Relaxed surfaces of Th13N14 (P-1)

Miller indices refer to the conventional cell with roughly a = 3.6 Å, b = 6.3 Å, c = 42.6 Å, alpha = 90.7°, beta = 89.6°, gamma = 73.3°. A slab's termination, or an adsorbate's site, needn't be the most stable one. Unless it was free, the lattice is the bulk crystal's, which may come from another functional.

A (001) slab with NTh beyond the crystal's formula (43 N and 40 Th atoms), relaxed in r2SCAN:
83
Lattice="3.6226 0 0 -1.7673 6.0472 0 0 0 79.5531" pbc="T T F"
N 1.284 4.197 8.014
Th -0.527 2.885 8.279
N 1.261 1.352 9.293
Th 1.294 5.648 9.79
N -0.528 3.962 10.482
Th 1.272 2.369 11.5
N 3.072 0.687 12.158
Th -0.517 5.11 13.016
N 1.283 3.487 13.839
Th 3.083 1.799 14.573
N 1.26 0.141 15.35
Th 1.293 4.549 16.137
N -0.529 2.894 16.917
Th 1.27 1.244 17.704
N 1.303 5.643 18.493
Th -0.519 3.992 19.273
N 1.281 2.343 20.061
Th 3.081 0.689 20.843
N -0.509 5.089 21.62
Th 1.292 3.44 22.411
N 3.092 1.775 23.157
Th 1.268 0.131 23.963
N 1.299 4.523 24.788
Th -0.525 2.873 25.505
N 1.28 1.285 26.451
Th 1.312 5.659 27.123
N -0.547 3.91 27.795
Th 1.289 2.457 28.771
N 3.225 0.788 29.171
N 0.947 3.873 30.711
Th -0.918 5.428 30.826
N 2.492 0.762 32.19
Th 0.784 2.529 32.675
N -1.004 4.085 33.46
Th 0.801 5.744 34.306
N 0.772 1.398 34.974
Th 2.595 2.995 35.895
N 0.794 4.627 36.662
Th 0.759 0.259 37.426
N 2.581 1.904 38.232
Th 0.78 3.562 38.992
N -1.021 5.211 39.777
Th 2.568 0.814 40.561
N 0.767 2.471 41.322
Th -1.034 4.117 42.127
N 0.787 5.796 42.891
Th 0.753 1.381 43.658
N 2.576 2.978 44.579
Th 0.78 4.679 45.247
N 0.73 0.291 46.094
Th 2.564 1.847 46.878
N 0.856 3.614 47.363
Th -1.124 4.995 48.727
N 2.401 0.502 48.842
N 0.123 3.588 50.382
Th 2.059 1.919 50.782
N 0.273 0.466 51.758
Th 0.268 4.764 52.43
N 2.068 3.09 53.102
Th 0.251 1.503 54.048
N 0.282 5.9 54.766
Th 2.08 4.245 55.591
N 0.257 2.601 56.396
Th 2.056 0.935 57.142
N -1.533 5.334 57.933
Th 0.267 3.687 58.71
N 2.067 2.033 59.492
Th 0.244 0.384 60.28
N 0.278 4.78 61.06
Th 2.078 3.132 61.849
N 0.255 1.482 62.636
Th 0.288 5.874 63.416
N 2.088 4.235 64.204
Th 0.265 2.577 64.98
N 2.065 0.889 65.715
Th -1.525 5.313 66.537
N 0.276 3.689 67.395
Th 2.076 2.007 68.053
N 0.254 0.413 69.071
Th 0.287 4.775 69.763
N 2.087 3.024 70.26
Th 0.252 1.491 71.274
N 2.064 0.179 71.539

A (001) slab with N4Th4 beyond the crystal's formula (88 N and 82 Th atoms), relaxed in r2SCAN:
170
Lattice="3.6226 0 0 0.088 12.0943 0 0 0 82.9259" pbc="T T F"
N 1.328 7.309 8.084
Th 3.14 6.057 8.397
N 1.307 4.439 9.471
Th 1.344 8.961 9.749
N 3.156 10.336 9.733
Th 3.113 2.828 10.058
N 3.135 7.127 10.613
N 1.29 1.451 10.929
Th 3.171 11.682 11.514
Th 1.317 5.643 11.625
N 3.116 3.891 12.157
N 1.349 10.049 12.315
Th 3.149 8.401 13.118
Th 1.295 2.349 13.224
N 3.094 0.688 13.916
N 1.327 6.809 13.898
Th 3.128 5.104 14.692
Th 1.36 11.148 14.713
N 3.161 9.483 15.43
N 1.305 3.462 15.553
Th 1.338 7.837 16.24
Th 3.106 1.793 16.285
N 3.139 6.188 17.023
N 1.283 0.138 17.063
Th 1.317 4.548 17.829
Th 3.172 10.579 17.82
N 3.116 2.892 18.624
N 1.349 8.923 18.592
Th 1.294 1.231 19.394
Th 3.15 7.285 19.392
N 1.327 5.631 20.184
N 3.182 11.675 20.172
Th 3.128 3.986 20.965
Th 1.36 10.02 20.95
N 1.305 2.331 21.747
N 3.161 8.384 21.76
Th 3.105 0.674 22.532
Th 1.338 6.726 22.528
N 3.139 5.078 23.31
N 1.371 11.117 23.295
Th 1.316 3.428 24.099
Th 3.172 9.474 24.099
N 3.117 1.757 24.842
N 1.349 7.805 24.837
Th 1.293 0.112 25.644
Th 3.148 6.165 25.65
N 1.325 4.511 26.483
N 3.18 10.56 26.481
Th 3.123 2.855 27.189
Th 1.355 8.903 27.192
N 1.307 1.268 28.136
N 3.162 7.314 28.142
Th 1.338 5.646 28.813
Th 3.193 11.69 28.811
N 3.1 3.884 29.46
N 1.332 9.938 29.472
Th 1.317 2.442 30.464
Th 3.172 8.49 30.464
N 3.254 0.784 30.851
N 1.487 6.83 30.854
N 0.94 3.863 32.397
N 2.8 9.91 32.399
Th 2.687 5.421 32.537
Th 0.928 11.466 32.532
N 2.492 0.756 33.871
N 0.728 6.801 33.873
Th 0.781 2.526 34.365
Th 2.64 8.574 34.367
N 2.614 4.092 35.133
N 0.85 10.14 35.134
Th 0.799 5.744 35.996
Th 2.655 11.791 35.994
N 0.771 1.395 36.663
N 2.627 7.442 36.665
Th 2.594 2.993 37.582
Th 0.827 9.041 37.582
N 0.793 4.63 38.352
N 2.649 10.678 38.35
Th 0.759 0.261 39.109
Th 2.614 6.308 39.11
N 2.581 1.904 39.922
N 0.814 7.951 39.922
Th 0.779 3.563 40.675
Th 2.635 9.61 40.675
N 2.602 5.211 41.463
N 0.834 11.259 41.463
Th 2.569 0.813 42.251
Th 0.801 6.86 42.251
N 0.767 2.471 43.003
N 2.623 8.519 43.003
Th 2.589 4.115 43.817
Th 0.822 10.162 43.816
N 0.787 5.792 44.576
N 2.643 11.84 44.574
Th 0.754 1.382 45.344
Th 2.609 7.429 45.343
N 2.577 2.981 46.263
N 0.81 9.028 46.261
Th 0.781 4.679 46.932
Th 2.637 10.726 46.929
N 0.734 0.283 47.792
N 2.586 6.33 47.792
Th 2.567 1.85 48.561
Th 0.796 7.896 48.559
N 0.856 3.619 49.055
N 2.708 9.669 49.053
Th 2.508 5.005 50.394
Th 0.749 11.049 50.389
N 2.408 0.513 50.529
N 0.636 6.56 50.527
N 0.094 3.591 52.075
N 1.949 9.64 52.071
Th 2.031 1.933 52.462
Th 0.264 7.98 52.462
N 0.248 0.492 53.466
N 2.104 6.532 53.453
Th 0.243 4.78 54.114
Th 2.098 10.824 54.113
N 2.041 3.108 54.79
N 0.275 9.157 54.784
Th 0.225 1.521 55.737
Th 2.081 7.567 55.734
N 0.256 5.91 56.445
N 2.111 11.959 56.443
Th 2.055 4.264 57.281
Th 0.288 10.306 57.276
N 0.232 2.619 58.084
N 2.087 8.665 58.088
Th 2.032 0.948 58.827
Th 0.264 6.996 58.826
N 2.065 5.353 59.631
N 0.297 11.392 59.616
Th 0.243 3.702 60.394
Th 2.098 9.744 60.397
N 2.043 2.044 61.179
N 0.275 8.086 61.166
Th 0.22 0.39 61.961
Th 2.076 6.45 61.976
N 2.109 10.839 62.742
N 0.254 4.795 62.753
Th 2.054 3.145 63.532
Th 0.286 9.185 63.534
N 0.232 1.484 64.302
N 2.087 7.547 64.334
Th 0.264 5.892 65.106
Th 2.119 11.922 65.097
N 2.065 4.238 65.863
N 0.297 10.282 65.903
Th 0.242 2.583 66.641
Th 2.098 8.633 66.686
N 2.043 0.914 67.373
N 0.275 6.987 67.496
Th 2.076 5.322 68.213
Th 0.308 11.366 68.234
N 0.254 3.688 69.01
N 2.109 9.661 69.028
Th 2.053 2.027 69.702
Th 0.287 8.069 69.807
N 2.087 6.421 70.611
N 0.232 0.485 70.769
Th 2.119 10.827 71.301
Th 0.265 4.788 71.412
N 2.058 2.924 71.997
N 0.301 9.344 72.313
Th 0.235 1.547 72.867
N 0.281 6.134 73.193
Th 2.092 7.509 73.177
N 2.129 12.031 73.455
Th 0.296 10.413 74.528
N 2.108 9.161 74.842

A (001) slab with N13Th12 beyond the crystal's formula (41 N and 38 Th atoms), relaxed in r2SCAN:
79
Lattice="3.6226 0 0 -1.7673 6.0472 0 0 0 76.3263" pbc="T T F"
N 0.778 3.932 7.98
Th -1.034 5.246 8.245
N 2.568 0.727 9.261
Th 0.768 2.481 9.756
N -1.033 4.169 10.445
Th 0.789 5.763 11.468
N 0.756 1.402 12.111
Th 2.577 3.018 12.984
N 0.777 4.645 13.799
Th 0.744 0.291 14.531
N 2.566 1.945 15.323
Th 0.765 3.588 16.098
N -1.036 5.239 16.877
Th 2.553 0.843 17.668
N 0.751 2.5 18.425
Th -1.05 4.146 19.228
N 0.771 5.825 20.001
Th 0.736 1.412 20.759
N 2.56 3.001 21.69
Th 0.762 4.705 22.351
N 0.711 0.33 23.177
Th 2.548 1.873 23.985
N 0.84 3.633 24.46
N 2.372 0.518 25.945
Th -1.161 5.012 25.851
N 0.119 3.608 27.478
Th 2.051 1.932 27.887
N 0.264 0.472 28.845
Th 0.259 4.775 29.533
N 2.059 3.098 30.202
Th 0.24 1.513 31.148
N 0.271 5.911 31.87
Th 2.068 4.254 32.689
N 0.243 2.611 33.498
Th 2.042 0.945 34.24
N -1.548 5.345 35.034
Th 0.251 3.698 35.811
N 2.05 2.042 36.584
Th 0.226 0.397 37.382
N 0.258 4.794 38.163
Th 2.057 3.143 38.944
N 0.233 1.498 39.742
Th 0.265 5.889 40.515
N 2.064 4.242 41.292
Th 0.241 2.595 42.086
N 2.04 0.929 42.829
Th -1.552 5.334 43.637
N 0.245 3.676 44.456
Th 2.043 2.028 45.178
N 0.225 0.442 46.125
Th 0.257 4.812 46.793
N 2.019 3.068 47.481
Th 0.232 1.609 48.44
N 0.397 5.979 48.849
N -0.089 3.022 50.382
Th 1.676 4.575 50.475
N -0.325 5.955 51.866
Th -0.265 1.668 52.341
N 1.572 3.21 53.15
Th -0.246 4.883 53.975
N 3.346 0.539 54.637
Th 1.547 2.128 55.567
N -0.255 3.762 56.326
Th 1.566 5.441 57.098
N 1.532 1.04 57.901
Th -0.27 2.698 58.658
N 1.552 4.348 59.45
Th -0.249 5.999 60.228
N -0.283 1.595 61.004
Th 1.539 3.25 61.795
N -0.261 4.942 62.527
Th 3.328 0.522 63.342
N 1.528 2.139 64.215
Th -0.273 3.824 64.858
N 1.549 5.418 65.881
Th 1.515 1.059 66.57
N -0.285 2.814 67.065
Th 1.55 4.341 68.081
N -0.262 5.655 68.347

A (001) slab (84 N and 78 Th atoms), relaxed in r2SCAN:
162
Lattice="3.6226 0 0 0.088 12.0943 0 0 0 80.1968" pbc="T T F"
N 0.656 0.921 8.299
Th 2.466 2.175 8.605
N 0.676 3.779 9.697
N 2.539 9.988 9.95
Th 0.727 11.362 9.958
Th 2.492 5.394 10.27
N 2.471 1.096 10.83
N 0.692 6.767 11.153
Th 2.522 8.635 11.726
Th 0.666 2.578 11.841
N 2.489 4.333 12.366
N 0.722 10.262 12.538
Th 2.544 11.91 13.335
Th 0.688 5.87 13.444
N 0.654 1.409 14.104
N 2.51 7.539 14.102
Th 2.476 3.111 14.911
Th 0.709 9.161 14.929
N 2.531 10.834 15.645
N 0.677 4.757 15.766
Th 0.643 0.385 16.444
Th 2.498 6.436 16.49
N 2.464 2.026 17.255
N 0.698 8.08 17.291
Th 0.664 3.68 18.042
Th 2.52 9.733 18.03
N 2.487 5.327 18.826
N 0.719 11.393 18.796
Th 2.453 0.931 19.612
Th 0.687 6.987 19.614
N 0.652 2.599 20.357
N 2.508 8.651 20.356
Th 2.473 4.246 21.168
Th 0.708 10.294 21.153
N 0.675 5.918 21.954
N 2.525 11.949 21.98
Th 0.63 1.511 22.693
Th 2.501 7.55 22.701
N 2.455 3.083 23.646
N 0.701 9.157 23.63
Th 0.664 4.79 24.297
Th 2.521 10.834 24.313
N 0.59 0.465 25.022
N 2.491 6.483 25.085
Th 2.419 1.944 25.933
Th 0.721 7.999 25.949
N 0.721 3.696 26.392
N 2.643 9.705 26.381
Th 2.399 5.053 27.83
N 2.186 0.56 27.887
N 0.545 6.607 27.892
Th 0.438 11.102 27.943
N 0.099 3.65 29.412
N 2.009 9.735 29.396
Th 2.009 1.957 29.839
Th 0.308 7.99 29.853
N 0.22 0.437 30.698
N 2.117 6.518 30.76
Th 0.244 4.79 31.477
Th 2.104 10.839 31.487
N 2.043 3.105 32.15
N 0.289 9.14 32.147
Th 0.222 1.509 33.083
Th 2.093 7.563 33.091
N 0.265 5.917 33.821
N 2.115 11.972 33.832
Th 2.059 4.251 34.622
Th 0.295 10.304 34.622
N 0.236 2.607 35.426
N 2.093 8.66 35.435
Th 2.036 0.948 36.177
Th 0.271 6.995 36.18
N 2.07 5.345 36.968
N 0.302 11.395 36.97
Th 0.247 3.699 37.748
Th 2.103 9.747 37.749
N 2.047 2.042 38.515
N 0.28 8.091 38.522
Th 0.225 0.4 39.321
Th 2.081 6.445 39.318
N 0.258 4.794 40.097
N 2.113 10.84 40.1
Th 2.058 3.14 40.876
Th 0.291 9.19 40.879
N 0.236 1.498 41.682
N 2.091 7.544 41.675
Th 0.268 5.887 42.448
Th 2.124 11.936 42.449
N 2.069 4.239 43.227
N 0.301 10.29 43.228
Th 0.247 2.592 44.02
Th 2.1 8.639 44.017
N 2.047 0.933 44.771
N 0.278 6.975 44.762
Th 2.076 5.331 45.575
Th 0.312 11.383 45.575
N 0.256 3.662 46.365
N 2.106 9.717 46.375
Th 2.061 2.031 47.114
Th 0.278 8.071 47.105
N 0.24 0.435 48.047
N 2.082 6.494 48.05
Th 0.267 4.796 48.709
Th 2.127 10.845 48.72
N 0.254 9.117 49.437
N 2.063 3.103 49.499
Th 2.063 7.644 50.344
Th 0.274 1.584 50.358
N 0.362 5.9 50.801
N 2.272 11.985 50.785
N 0.097 2.98 52.31
Th 1.933 4.533 52.254
N 1.827 9.028 52.305
Th 3.594 10.582 52.367
N 3.35 5.93 53.816
N 1.65 11.939 53.805
Th 1.65 7.635 54.248
Th 3.487 1.596 54.263
N 3.503 9.151 55.112
N 1.693 3.075 55.175
Th 3.473 4.8 55.884
Th 1.707 10.845 55.9
N 3.451 0.457 56.55
N 1.67 6.477 56.567
Th 1.653 2.03 57.504
Th 3.493 8.084 57.496
N 3.468 3.685 58.217
N 1.696 9.716 58.242
Th 1.663 5.34 59.044
Th 3.521 11.388 59.029
N 1.631 0.941 59.84
N 3.485 6.984 59.841
Th 3.453 2.609 60.585
Th 1.684 8.647 60.583
N 1.652 4.241 61.401
N 3.507 10.308 61.371
Th 3.474 5.902 62.167
Th 1.707 11.955 62.155
N 3.442 1.515 62.942
N 1.673 7.555 62.906
Th 3.496 9.198 63.707
Th 1.641 3.155 63.753
N 1.694 10.878 64.431
N 3.462 4.801 64.552
Th 3.43 0.429 65.286
Th 1.662 6.473 65.267
N 1.629 2.131 66.093
N 3.484 8.095 66.095
Th 1.684 9.764 66.753
Th 3.45 3.724 66.861
N 1.649 5.372 67.659
N 3.504 11.302 67.831
Th 1.617 0.962 68.355
Th 3.472 7 68.47
N 1.679 8.868 69.044
N 3.434 2.444 69.367
Th 3.501 10.241 69.927
Th 1.644 4.273 70.239
N 3.455 5.646 70.247
N 1.695 11.856 70.5
Th 3.439 1.365 71.591
N 1.628 2.619 71.898

A (001) slab with N2Th4 beyond the crystal's formula (86 N and 82 Th atoms), relaxed in r2SCAN:
168
Lattice="3.6226 0 0 0.088 12.0943 0 0 0 82.9259" pbc="T T F"
N 1.331 7.428 8.215
Th 3.143 6.116 8.457
N 1.314 4.499 9.447
Th 1.341 8.881 9.963
Th 3.12 2.844 10.079
N 3.14 7.214 10.622
N 1.299 1.431 10.917
Th 3.178 11.736 11.604
Th 1.323 5.656 11.662
N 3.123 3.923 12.189
N 1.354 10.094 12.253
Th 3.155 8.43 13.094
Th 1.301 2.354 13.221
N 3.101 0.67 13.89
N 1.332 6.791 13.959
Th 3.134 5.091 14.693
Th 1.367 11.127 14.667
N 3.167 9.488 15.478
N 1.312 3.46 15.555
Th 1.345 7.837 16.238
Th 3.112 1.782 16.27
N 1.29 0.107 17.026
N 3.145 6.183 17.01
Th 1.323 4.536 17.832
Th 3.178 10.58 17.831
N 3.123 2.881 18.599
N 1.356 8.923 18.586
Th 1.301 1.225 19.387
Th 3.156 7.28 19.39
N 1.334 5.631 20.188
N 3.189 11.673 20.186
Th 1.367 10.016 20.948
Th 3.134 3.972 20.952
N 1.312 2.325 21.747
N 3.168 8.374 21.758
Th 3.112 0.67 22.526
Th 1.345 6.717 22.527
N 3.146 5.067 23.293
N 1.379 11.11 23.287
Th 1.324 3.421 24.097
Th 3.179 9.468 24.099
N 3.124 1.751 24.834
N 1.357 7.799 24.835
Th 1.301 0.106 25.641
Th 3.156 6.154 25.642
N 1.333 4.506 26.484
N 3.188 10.554 26.483
Th 3.131 2.848 27.184
Th 1.364 8.896 27.186
N 1.315 1.259 28.134
N 3.17 7.304 28.136
Th 1.346 5.639 28.81
Th 3.202 11.685 28.808
N 3.108 3.876 29.453
N 1.34 9.926 29.458
Th 1.328 2.436 30.463
Th 3.182 8.484 30.463
N 3.264 0.782 30.846
N 1.496 6.829 30.848
N 0.938 3.859 32.395
N 2.794 9.906 32.397
Th 2.683 5.417 32.541
Th 0.917 11.464 32.539
N 2.493 0.752 33.868
N 0.726 6.799 33.87
Th 0.78 2.525 34.365
Th 2.636 8.572 34.366
N 2.613 4.095 35.128
N 0.847 10.141 35.129
Th 0.798 5.743 35.996
Th 2.653 11.791 35.995
N 0.769 1.395 36.664
N 2.625 7.442 36.665
Th 2.593 2.994 37.581
Th 0.826 9.041 37.581
N 0.792 4.629 38.352
N 2.648 10.677 38.352
Th 0.758 0.261 39.109
Th 2.613 6.308 39.11
N 2.58 1.905 39.92
N 0.813 7.952 39.921
Th 0.779 3.563 40.676
Th 2.635 9.61 40.676
N 2.602 5.211 41.463
N 0.834 11.259 41.462
Th 2.569 0.813 42.25
Th 0.801 6.86 42.25
N 0.768 2.471 43.006
N 2.623 8.518 43.005
Th 2.59 4.115 43.817
Th 0.823 10.162 43.816
N 0.788 5.793 44.574
N 2.644 11.841 44.574
Th 0.755 1.382 45.345
Th 2.611 7.429 45.345
N 2.579 2.981 46.262
N 0.811 9.028 46.261
Th 0.783 4.679 46.931
Th 2.639 10.727 46.93
N 0.735 0.281 47.798
N 2.589 6.329 47.796
Th 2.568 1.851 48.561
Th 0.8 7.898 48.56
N 0.855 3.624 49.057
N 2.71 9.671 49.056
Th 2.519 5.006 50.387
Th 0.753 11.053 50.385
N 2.411 0.517 50.53
N 0.642 6.564 50.529
N 0.084 3.594 52.08
N 1.94 9.641 52.078
Th 2.02 1.94 52.463
Th 0.254 7.986 52.462
N 0.24 0.5 53.473
N 2.096 6.545 53.468
Th 0.234 4.785 54.118
Th 2.09 10.831 54.116
N 2.033 3.117 54.792
N 0.266 9.166 54.79
Th 0.217 1.528 55.741
Th 2.072 7.575 55.739
N 0.248 5.917 56.442
N 2.103 11.964 56.442
Th 2.047 4.27 57.285
Th 0.28 10.316 57.283
N 0.224 2.625 58.091
N 2.079 8.671 58.091
Th 2.024 0.954 58.829
Th 0.257 7.002 58.827
N 2.057 5.36 59.639
N 0.29 11.403 59.633
Th 0.236 3.706 60.4
Th 2.091 9.753 60.399
N 2.036 2.051 61.178
N 0.269 8.096 61.168
Th 0.214 0.404 61.973
Th 2.069 6.454 61.978
N 0.247 4.797 62.74
N 2.102 10.84 62.738
Th 2.047 3.151 63.539
Th 0.28 9.19 63.536
N 0.225 1.495 64.327
N 2.08 7.547 64.339
Th 0.258 5.89 65.095
Th 2.113 11.934 65.094
N 2.058 4.269 65.9
N 0.291 10.288 65.915
Th 0.236 2.594 66.656
Th 2.091 8.633 66.688
N 2.037 0.916 67.371
N 0.269 6.982 67.447
Th 0.302 11.379 68.233
Th 2.069 5.343 68.258
N 0.247 3.706 69.036
N 2.104 9.68 68.967
Th 2.047 2.022 69.705
Th 0.281 8.04 69.832
N 0.225 0.453 70.737
N 2.082 6.376 70.673
Th 0.258 4.734 71.322
Th 2.113 10.814 71.264
N 2.049 2.945 72.009
N 0.296 9.256 72.304
Th 0.228 1.532 72.847
Th 2.095 7.589 72.963
N 2.122 11.971 73.479
Th 0.293 10.355 74.468
N 2.105 9.042 74.711

A (001) slab with Th2 beyond the crystal's formula (84 N and 80 Th atoms), relaxed in r2SCAN:
164
Lattice="3.6226 0 0 0.088 12.0943 0 0 0 79.5531" pbc="T T F"
N 1.297 4.187 8.05
Th 3.109 2.876 8.294
Th 1.337 8.887 8.454
N 3.127 7.451 9.155
N 1.276 1.327 9.322
Th 1.306 5.658 9.798
Th 3.162 11.73 9.896
N 3.107 3.963 10.503
N 1.339 10.034 10.531
Th 1.285 2.378 11.51
Th 3.142 8.426 11.49
N 3.084 0.677 12.137
N 1.318 6.745 12.22
Th 3.118 5.112 13.01
Th 1.351 11.129 12.981
N 1.296 3.485 13.837
N 3.152 9.512 13.861
Th 3.096 1.792 14.569
Th 1.329 7.834 14.577
N 1.274 0.117 15.322
N 3.13 6.184 15.352
Th 1.307 4.539 16.134
Th 3.162 10.592 16.145
N 3.108 2.887 16.908
N 1.34 8.931 16.909
Th 1.285 1.234 17.696
Th 3.141 7.285 17.709
N 1.318 5.63 18.493
N 3.173 11.684 18.502
Th 3.118 3.977 19.269
Th 1.351 10.028 19.269
N 1.296 2.333 20.06
N 3.152 8.382 20.068
Th 3.097 0.678 20.839
Th 1.329 6.723 20.843
N 3.13 5.073 21.611
N 1.363 11.122 21.611
Th 1.308 3.428 22.41
Th 3.163 9.476 22.412
N 3.108 1.76 23.151
N 1.341 7.808 23.154
Th 1.285 0.116 23.96
Th 3.14 6.162 23.957
N 1.317 4.511 24.792
N 3.172 10.559 24.793
Th 3.115 2.856 25.502
Th 1.348 8.905 25.503
N 3.154 7.316 26.448
N 1.298 1.27 26.452
Th 1.33 5.645 27.124
Th 3.185 11.694 27.123
N 3.092 3.89 27.781
N 1.325 9.936 27.781
Th 1.309 2.443 28.775
Th 3.164 8.491 28.775
N 3.245 0.782 29.166
N 1.478 6.83 29.164
N 0.941 3.864 30.71
N 2.797 9.911 30.71
Th 2.692 5.42 30.843
Th 0.926 11.467 30.842
N 2.492 0.756 32.186
N 0.725 6.803 32.186
Th 0.781 2.526 32.678
Th 2.637 8.573 32.678
N 2.615 4.091 33.448
N 0.848 10.138 33.448
Th 0.799 5.744 34.307
Th 2.654 11.791 34.307
N 0.77 1.395 34.977
N 2.625 7.443 34.977
Th 2.594 2.993 35.895
Th 0.826 9.04 35.895
N 0.793 4.629 36.664
N 2.648 10.676 36.664
Th 0.758 0.26 37.423
Th 2.614 6.307 37.423
N 2.58 1.904 38.234
N 0.813 7.951 38.234
Th 0.779 3.563 38.989
Th 2.635 9.61 38.989
N 2.602 5.212 39.777
N 0.834 11.259 39.777
Th 2.569 0.813 40.564
Th 0.801 6.86 40.564
N 0.768 2.472 41.319
N 2.623 8.519 41.319
Th 2.59 4.116 42.13
Th 0.823 10.163 42.13
N 0.788 5.794 42.889
N 2.643 11.841 42.889
Th 0.755 1.383 43.658
Th 2.61 7.43 43.658
N 2.578 2.98 44.576
N 0.811 9.028 44.576
Th 0.782 4.679 45.246
Th 2.637 10.727 45.246
N 0.733 0.284 46.105
N 2.588 6.332 46.105
Th 2.567 1.85 46.875
Th 0.799 7.897 46.875
N 0.856 3.62 47.367
N 2.712 9.667 47.367
Th 2.51 5.003 48.711
Th 0.744 11.051 48.711
N 2.407 0.512 48.843
N 0.639 6.559 48.843
N 0.103 3.594 50.388
N 1.958 9.64 50.389
Th 2.039 1.932 50.778
Th 0.272 7.979 50.778
N 0.256 0.486 51.772
N 2.111 6.534 51.772
Th 0.251 4.777 52.43
Th 2.106 10.825 52.429
N 2.05 3.106 53.101
N 0.282 9.154 53.105
Th 0.233 1.519 54.051
Th 2.088 7.565 54.05
N 0.264 5.911 54.76
N 2.119 11.959 54.762
Th 2.063 4.26 55.594
Th 0.296 10.308 55.596
N 0.24 2.615 56.402
N 2.095 8.662 56.399
Th 2.04 0.947 57.143
Th 0.273 6.994 57.141
N 2.073 5.348 57.943
N 0.306 11.398 57.942
Th 0.251 3.698 58.714
Th 2.107 9.747 58.71
N 2.052 2.043 59.493
N 0.284 8.088 59.485
Th 0.23 0.399 60.285
Th 2.085 6.442 60.284
N 0.263 4.786 61.051
N 2.118 10.84 61.06
Th 0.295 9.186 61.845
Th 2.063 3.142 61.857
N 0.24 1.488 62.645
N 2.096 7.539 62.644
Th 0.274 5.878 63.408
Th 2.129 11.931 63.419
N 2.074 4.259 64.231
N 0.306 10.286 64.201
Th 0.252 2.584 64.984
Th 2.107 8.637 64.976
N 2.052 0.89 65.716
N 0.284 6.958 65.693
Th 0.318 11.358 66.543
Th 2.085 5.341 66.572
N 2.118 9.725 67.333
N 0.264 3.699 67.416
Th 2.063 1.998 68.043
Th 0.294 8.044 68.063
N 2.097 6.436 69.022
N 0.241 0.412 69.051
Th 0.274 4.74 69.657
Th 2.13 10.812 69.755
N 2.072 3.049 70.231
N 0.309 9.019 70.399
Th 2.099 7.583 71.099
Th 0.239 1.5 71.259
N 2.051 0.189 71.503
